Relaxed crystal structures

Ba2S3 (I41md), relaxed in r2SCAN:
{"group": "I4_1md", "cell": {"a": 6.017, "c": 16.115}, "sites": [["Ba", "4a", 0, 0, 0], ["Ba", "4a", 0, 0, 0.4024], ["S", "4a", 0, 0, 0.1985], ["S", "8b", 0, 0.3249, 0.84]]}

SrS3 (Aea2), relaxed in r2SCAN:
{"group": "Aea2", "cell": {"a": 6.921, "b": 8.128, "c": 7.164}, "sites": [["Sr", "4a", 0, 0, 0], ["S", "4a", 0, 0, 0.4649], ["S", "8b", 0.1401, 0.1655, 0.6398]]}

SrS3 (Pmma), relaxed in r2SCAN:
{"group": "Pmma", "cell": {"a": 7.987, "b": 4.007, "c": 5.988}, "sites": [["Sr", "2e", 0.25, 0, 0.8715], ["S", "2f", 0.25, 0.5, 0.4505], ["S", "4j", 0.056, 0.5, 0.2113]]}

SrS3 (Pc), relaxed in r2SCAN:
{"group": "Pc", "cell": {"a": 5.561, "b": 7.016, "c": 7.109, "beta": 133.39}, "sites": [["Sr", "2a", 0, 0.7575, 0], ["S", "2a", -0.0131, 0.7786, 0.4553], ["S", "2a", 0.3492, 0.8871, 0.8277], ["S", "2a", 0.6888, 0.6088, 0.4654]]}
